Relaxed structures: Ta3NbMoS10

In Ta3NbMoS10, one S atom in 30 (site 7 of 10) was replaced by P, Cl or Se. All runs used one cell of 45 atoms, in which the atoms and the lattice relaxed.

Ta3NbMoS10 (Cm), relaxed in r2SCAN+D3(BJ):
{"group": "Cm", "cell": {"a": 5.706, "b": 3.294, "c": 30.462, "beta": 93.59}, "sites": [["Mo", "2a", 0.4005, 0, 0.2017], ["Nb", "2a", 0.2003, 0, 0.6009], ["S", "2a", 0.0506, 0, 0.1519], ["S", "2a", 0.0839, 0, 0.2515], ["S", "2a", 0.1503, 0.5, 0.9511], ["S", "2a", 0.1846, 0.5, 0.0537], ["S", "2a", 0.25, 0, 0.7501], ["S", "2a", 0.2843, 0, 0.8527], ["S", "2a", 0.3498, 0.5, 0.5495], ["S", "2a", 0.3842, 0.5, 0.6525], ["S", "2a", 0.4497, 0, 0.3491], ["S", "2a", 0.484, 0, 0.4517], ["Ta", "2a", 0.0007, 0, 0.0023], ["Ta", "2a", 0.1004, 0.5, 0.8013], ["Ta", "2a", 0.3002, 0.5, 0.4004]]}

Ta3NbMoS10 (Cm), relaxed in rVV10:
{"group": "Cm", "cell": {"a": 5.78, "b": 3.337, "c": 30.681, "beta": 93.62}, "sites": [["Mo", "2a", 0.4005, 0, 0.2015], ["Nb", "2a", 0.2003, 0, 0.6009], ["S", "2a", 0.0504, 0, 0.1514], ["S", "2a", 0.084, 0, 0.2517], ["S", "2a", 0.1502, 0.5, 0.9508], ["S", "2a", 0.1848, 0.5, 0.0543], ["S", "2a", 0.2499, 0, 0.7498], ["S", "2a", 0.2845, 0, 0.8533], ["S", "2a", 0.3496, 0.5, 0.5491], ["S", "2a", 0.3843, 0.5, 0.6528], ["S", "2a", 0.4494, 0, 0.3485], ["S", "2a", 0.4841, 0, 0.452], ["Ta", "2a", 0.0008, 0, 0.0025], ["Ta", "2a", 0.1005, 0.5, 0.8014], ["Ta", "2a", 0.3001, 0.5, 0.4002]]}

Ta3NbMoS10 (Cm), relaxed in HSE06+D3(BJ):
{"group": "Cm", "cell": {"a": 5.617, "b": 3.243, "c": 29.269, "beta": 93.68}, "sites": [["Mo", "2a", 0.4006, 0, 0.2018], ["Nb", "2a", 0.2003, 0, 0.6009], ["S", "2a", 0.05, 0, 0.1503], ["S", "2a", 0.0845, 0, 0.2534], ["S", "2a", 0.1494, 0.5, 0.9484], ["S", "2a", 0.1852, 0.5, 0.0556], ["S", "2a", 0.2492, 0, 0.7477], ["S", "2a", 0.285, 0, 0.8548], ["S", "2a", 0.3492, 0.5, 0.5475], ["S", "2a", 0.3849, 0.5, 0.6545], ["S", "2a", 0.4491, 0, 0.3472], ["S", "2a", 0.4849, 0, 0.4543], ["Ta", "2a", 0.0006, 0, 0.0019], ["Ta", "2a", 0.1004, 0.5, 0.8012], ["Ta", "2a", 0.3003, 0.5, 0.4007]]}

P substituting for S (site 7 of 10) in Ta3NbMoS10 (Cm), 1 in 30, relaxed in r2SCAN+D3(BJ):
45
Lattice="0 -5.7092 0.001 4.9443 -2.8546 0.0005 0 -1.9082 30.3609" pbc="T T T"
Ta 3.274 -5.699 0.054
Ta 1.67 -2.844 0.054
Ta 0 -0.028 0.053
S 3.309 -7.607 1.617
S 1.635 -4.753 1.616
S 0 -1.92 1.616
S 0 -5.712 4.595
S 3.296 -5.711 4.595
S 1.648 -2.857 4.595
Mo 1.648 -6.663 6.107
Mo 0 -3.808 6.106
Mo 3.296 -3.808 6.107
S 0 -5.711 7.62
S 3.296 -5.711 7.62
S 1.648 -2.856 7.62
S 1.648 -6.662 10.592
S 0 -3.808 10.591
S 3.296 -3.808 10.591
Ta 0 -1.905 12.15
Ta 3.296 -7.614 12.151
Ta 1.648 -4.759 12.15
S 1.648 -6.662 13.709
S 0 -3.807 13.709
S 3.296 -3.807 13.709
S 3.296 -7.614 16.69
S 1.648 -4.76 16.689
S 0 -1.905 16.688
Nb 0 -5.711 18.253
Nb 3.296 -5.711 18.253
Nb 1.648 -2.857 18.253
S 3.297 -7.614 19.82
S 1.648 -4.76 19.819
S 0 -1.904 19.819
S 0 -5.712 22.787
S 3.296 -5.712 22.791
S 1.648 -2.857 22.791
Ta 1.649 -6.663 24.373
Ta 0 -3.808 24.372
Ta 3.296 -3.809 24.373
P 0 -5.712 25.926
S 3.296 -5.712 25.924
S 1.648 -2.857 25.924
S 1.631 -6.659 28.858
S 0 -3.834 28.858
S 3.313 -3.804 28.858

P substituting for S (site 7 of 10) in Ta3NbMoS10 (Cm), 1 in 30, relaxed in rVV10:
45
Lattice="0 -5.7831 0.002 5.0083 -2.8916 0.001 0 -1.9383 30.532" pbc="T T T"
Ta 3.328 -5.779 0.067
Ta 1.68 -2.888 0.066
Ta 0 -0.015 0.065
S 3.345 -7.709 1.655
S 1.663 -4.817 1.654
S 0 -1.937 1.653
S 0 -5.788 4.61
S 3.339 -5.787 4.61
S 1.67 -2.895 4.609
Mo 1.669 -6.75 6.145
Mo 0 -3.859 6.144
Mo 3.339 -3.859 6.144
S 0 -5.786 7.682
S 3.339 -5.786 7.682
S 1.669 -2.895 7.681
S 1.669 -6.751 10.634
S 0 -3.86 10.633
S 3.339 -3.86 10.633
Ta 3.339 -7.715 12.217
Ta 1.67 -4.823 12.216
Ta 0 -1.932 12.215
S 1.669 -6.75 13.801
S 0 -3.859 13.8
S 3.339 -3.859 13.8
S 3.339 -7.716 16.765
S 1.669 -4.825 16.764
S 0 -1.933 16.763
Nb 1.669 -2.897 18.35
Nb 0 -5.788 18.351
Nb 3.339 -5.788 18.351
S 3.339 -7.716 19.94
S 1.669 -4.824 19.939
S 0 -1.932 19.938
S 0 -5.79 22.895
S 3.339 -5.79 22.9
S 1.67 -2.898 22.899
Ta 1.671 -6.754 24.507
Ta 0 -3.86 24.504
Ta 3.337 -3.863 24.506
P 0 -5.789 26.08
S 3.339 -5.789 26.082
S 1.669 -2.898 26.081
S 1.659 -6.754 29.018
S 0 -3.881 29.017
S 3.349 -3.862 29.017

P substituting for S (site 7 of 10) in Ta3NbMoS10 (Cm), 1 in 30, relaxed in HSE06+D3(BJ):
45
Lattice="0 -5.6204 0.001 4.8674 -2.8102 0.0005 0 -1.8788 29.175" pbc="T T T"
Ta 3.197 -5.595 0.037
Ta 1.67 -2.785 0.036
Ta 0 -0.058 0.035
S 3.27 -7.482 1.605
S 1.598 -4.671 1.605
S 0 -1.904 1.604
S 0 -5.624 4.371
S 3.244 -5.622 4.371
S 1.623 -2.812 4.37
Mo 1.622 -6.559 5.876
Mo 0 -3.749 5.874
Mo 3.245 -3.749 5.875
S 0 -5.622 7.382
S 3.245 -5.622 7.382
S 1.622 -2.812 7.382
S 1.621 -6.558 10.124
S 0 -3.751 10.123
S 3.247 -3.747 10.123
Ta 3.241 -7.493 11.686
Ta 1.626 -4.683 11.686
Ta 0 -1.879 11.685
S 1.621 -6.557 13.251
S 0 -3.75 13.251
S 3.247 -3.747 13.251
S 3.245 -7.496 15.98
S 1.623 -4.686 15.98
S 0 -1.876 15.979
Nb 0 -5.622 17.54
Nb 3.245 -5.622 17.54
Nb 1.622 -2.812 17.54
S 3.246 -7.496 19.105
S 1.622 -4.686 19.105
S 0 -1.874 19.104
S 0 -5.624 21.828
S 3.245 -5.623 21.832
S 1.622 -2.813 21.831
Ta 1.621 -6.558 23.415
Ta 0 -3.752 23.414
Ta 3.247 -3.748 23.415
P 0 -5.623 24.991
S 3.245 -5.623 24.969
S 1.622 -2.813 24.969
S 0 -3.793 27.65
S 3.278 -3.736 27.65
S 1.59 -6.546 27.65

Cl substituting for S (site 7 of 10) in Ta3NbMoS10 (Cm), 1 in 30, relaxed in r2SCAN+D3(BJ):
45
Lattice="0 -5.7011 0.0003 4.9373 -2.8505 0.0001 0 -1.9018 30.4317" pbc="T T T"
Ta 0 -5.694 0.085
Ta 3.298 -5.705 0.085
Ta 1.64 -2.854 0.085
S 3.288 -7.604 1.646
S 1.649 -4.753 1.646
S 0 -1.897 1.646
S 0 -5.701 4.633
S 3.292 -5.701 4.633
S 1.646 -2.851 4.633
Mo 1.646 -6.651 6.146
Mo 0 -3.801 6.146
Mo 3.292 -3.801 6.146
S 0 -5.701 7.661
S 3.291 -5.701 7.661
S 1.646 -2.851 7.661
S 1.646 -6.651 10.629
S 0 -3.801 10.629
S 3.292 -3.801 10.629
Ta 3.291 -7.602 12.189
Ta 1.646 -4.751 12.189
Ta 0 -1.901 12.189
S 1.646 -6.651 13.75
S 0 -3.801 13.75
S 3.292 -3.801 13.75
S 3.291 -7.603 16.719
S 1.646 -4.752 16.719
S 0 -1.902 16.719
Nb 0 -5.702 18.28
Nb 3.291 -5.702 18.281
Nb 1.646 -2.852 18.281
S 3.292 -7.603 19.851
S 1.645 -4.752 19.851
S 0 -1.901 19.851
S 3.292 -5.702 22.786
S 1.646 -2.852 22.786
S 0 -5.702 22.854
Ta 1.676 -6.67 24.343
Ta 0 -3.767 24.343
Ta 3.261 -3.819 24.343
S 3.292 -5.702 25.92
S 1.646 -2.852 25.92
Cl 0 -5.702 25.988
S 1.65 -6.655 28.957
S 0 -3.798 28.957
S 3.287 -3.805 28.957

Cl substituting for S (site 7 of 10) in Ta3NbMoS10 (Cm), 1 in 30, relaxed in rVV10:
45
Lattice="0 -5.7752 0.0005 5.0014 -2.8876 0.0003 0 -1.9277 30.5881" pbc="T T T"
Ta 0 -5.774 0.089
Ta 3.336 -5.776 0.089
Ta 1.666 -2.889 0.089
S 3.333 -7.701 1.675
S 1.668 -4.813 1.675
S 0 -1.924 1.674
S 0 -5.776 4.638
S 3.334 -5.776 4.638
S 1.667 -2.889 4.638
Mo 1.667 -6.739 6.174
Mo 0 -3.851 6.174
Mo 3.334 -3.851 6.174
S 0 -5.776 7.712
S 3.334 -5.776 7.712
S 1.667 -2.888 7.712
S 1.667 -6.739 10.662
S 0 -3.851 10.662
S 3.334 -3.851 10.662
Ta 3.334 -7.701 12.246
Ta 1.667 -4.813 12.246
Ta 0 -1.926 12.245
S 1.667 -6.738 13.831
S 0 -3.851 13.831
S 3.334 -3.851 13.831
S 3.334 -7.701 16.788
S 1.667 -4.814 16.788
S 0 -1.927 16.787
Nb 0 -5.776 18.371
Nb 3.334 -5.776 18.372
Nb 1.667 -2.889 18.372
S 3.335 -7.702 19.965
S 1.666 -4.814 19.964
S 0 -1.925 19.964
S 3.334 -5.778 22.894
S 1.667 -2.89 22.893
S 0 -5.778 22.967
Ta 1.701 -6.759 24.476
Ta 3.301 -3.872 24.476
Ta 0 -3.814 24.476
S 3.334 -5.777 26.078
S 1.667 -2.89 26.078
Cl 0 -5.777 26.152
S 1.669 -6.742 29.093
S 0 -3.851 29.093
S 3.332 -3.854 29.093

Se substituting for S (site 7 of 10) in Ta3NbMoS10 (Cm), 1 in 30, relaxed in r2SCAN+D3(BJ):
45
Lattice="0 -5.7124 0.0004 4.947 -2.8562 0.0002 0 -1.9062 30.4691" pbc="T T T"
Ta 0 -5.711 0.103
Ta 3.3 -5.714 0.103
Ta 1.647 -2.858 0.103
S 3.298 -7.617 1.663
S 1.649 -4.761 1.663
S 0 -1.904 1.663
S 0 -5.713 4.646
S 3.298 -5.713 4.646
S 1.649 -2.857 4.646
Mo 1.649 -6.665 6.157
Mo 0 -3.809 6.157
Mo 3.298 -3.809 6.157
S 0 -5.712 7.67
S 3.298 -5.713 7.67
S 1.649 -2.856 7.669
S 1.649 -6.665 10.639
S 0 -3.809 10.639
S 3.298 -3.809 10.639
Ta 3.298 -7.617 12.197
Ta 1.649 -4.76 12.197
Ta 0 -1.904 12.197
S 1.649 -6.665 13.756
S 0 -3.808 13.755
S 3.298 -3.808 13.755
S 3.298 -7.618 16.733
S 1.649 -4.761 16.733
S 0 -1.906 16.732
Nb 0 -5.713 18.293
Nb 3.298 -5.714 18.294
Nb 1.649 -2.857 18.293
S 3.299 -7.618 19.86
S 1.648 -4.762 19.86
S 0 -1.905 19.86
S 0 -5.715 22.846
S 3.298 -5.714 22.806
S 1.649 -2.858 22.805
Ta 1.663 -6.674 24.367
Ta 0 -3.794 24.366
Ta 3.284 -3.818 24.366
S 3.298 -5.714 25.93
S 1.649 -2.858 25.93
Se 0 -5.714 26.1
S 1.652 -6.669 29.016
S 0 -3.808 29.015
S 3.295 -3.813 29.015

Se substituting for S (site 7 of 10) in Ta3NbMoS10 (Cm), 1 in 30, relaxed in rVV10:
45
Lattice="0 -5.7862 0.0009 5.0109 -2.8931 0.0004 0 -1.9332 30.6369" pbc="T T T"
Ta 0 -5.784 0.114
Ta 3.343 -5.788 0.114
Ta 1.668 -2.895 0.113
S 3.34 -7.716 1.699
S 1.671 -4.822 1.699
S 0 -1.928 1.698
S 0 -5.788 4.659
S 3.34 -5.788 4.659
S 1.67 -2.895 4.659
Mo 1.67 -6.752 6.194
Mo 0 -3.859 6.193
Mo 3.341 -3.859 6.193
S 0 -5.787 7.73
S 3.341 -5.788 7.73
S 1.67 -2.894 7.729
S 1.67 -6.752 10.68
S 0 -3.859 10.68
S 3.341 -3.859 10.68
Ta 3.341 -7.716 12.262
Ta 1.67 -4.823 12.262
Ta 0 -1.93 12.261
S 1.67 -6.752 13.845
S 0 -3.859 13.845
S 3.341 -3.859 13.845
S 3.34 -7.717 16.806
S 1.671 -4.824 16.805
S 0 -1.931 16.805
Nb 0 -5.788 18.387
Nb 3.341 -5.788 18.388
Nb 1.67 -2.895 18.388
S 3.341 -7.717 19.978
S 1.67 -4.824 19.978
S 0 -1.93 19.977
S 3.341 -5.79 22.91
S 1.67 -2.897 22.91
S 0 -5.79 22.953
Ta 1.685 -6.762 24.496
Ta 3.326 -3.869 24.495
Ta 0 -3.843 24.495
S 3.341 -5.789 26.084
S 1.67 -2.896 26.084
Se 0 -5.789 26.266
S 1.674 -6.758 29.17
S 0 -3.858 29.17
S 3.337 -3.865 29.17

Se substituting for S (site 7 of 10) in Ta3NbMoS10 (Cm), 1 in 30, relaxed in HSE06+D3(BJ):
45
Lattice="0 -5.6242 0.0002 4.8715 -2.8121 0.0001 0 -1.8758 29.3114" pbc="T T T"
Ta 3.33 -5.672 0.091
Ta 0 -5.529 0.091
Ta 1.541 -2.86 0.09
S 3.215 -7.518 1.659
S 1.657 -4.706 1.659
S 0 -1.837 1.659
S 0 -5.624 4.435
S 3.249 -5.625 4.435
S 1.623 -2.813 4.435
Mo 1.624 -6.562 5.938
Mo 0 -3.75 5.939
Mo 3.248 -3.75 5.938
S 0 -5.625 7.444
S 3.247 -5.624 7.444
S 1.624 -2.812 7.444
S 1.622 -6.561 10.186
S 0 -3.752 10.186
S 3.25 -3.748 10.186
Ta 3.244 -7.497 11.747
Ta 1.628 -4.685 11.747
Ta 0 -1.879 11.747
S 1.622 -6.561 13.311
S 0 -3.752 13.311
S 3.25 -3.748 13.311
S 3.247 -7.5 16.037
S 1.624 -4.687 16.037
S 0 -1.876 16.037
Nb 0 -5.625 17.593
Nb 3.248 -5.625 17.593
Nb 1.624 -2.813 17.593
S 3.248 -7.5 19.158
S 1.623 -4.688 19.158
S 0 -1.875 19.157
S 0 -5.633 21.891
S 3.254 -5.621 21.859
S 1.618 -2.809 21.858
Ta 1.649 -6.562 23.422
Ta 0 -3.753 23.421
Ta 3.223 -3.75 23.422
S 3.253 -5.622 24.99
S 1.619 -2.81 24.99
Se 0 -5.63 25.156
S 1.663 -6.585 27.839
S 3.209 -3.773 27.839
S 0 -3.706 27.839
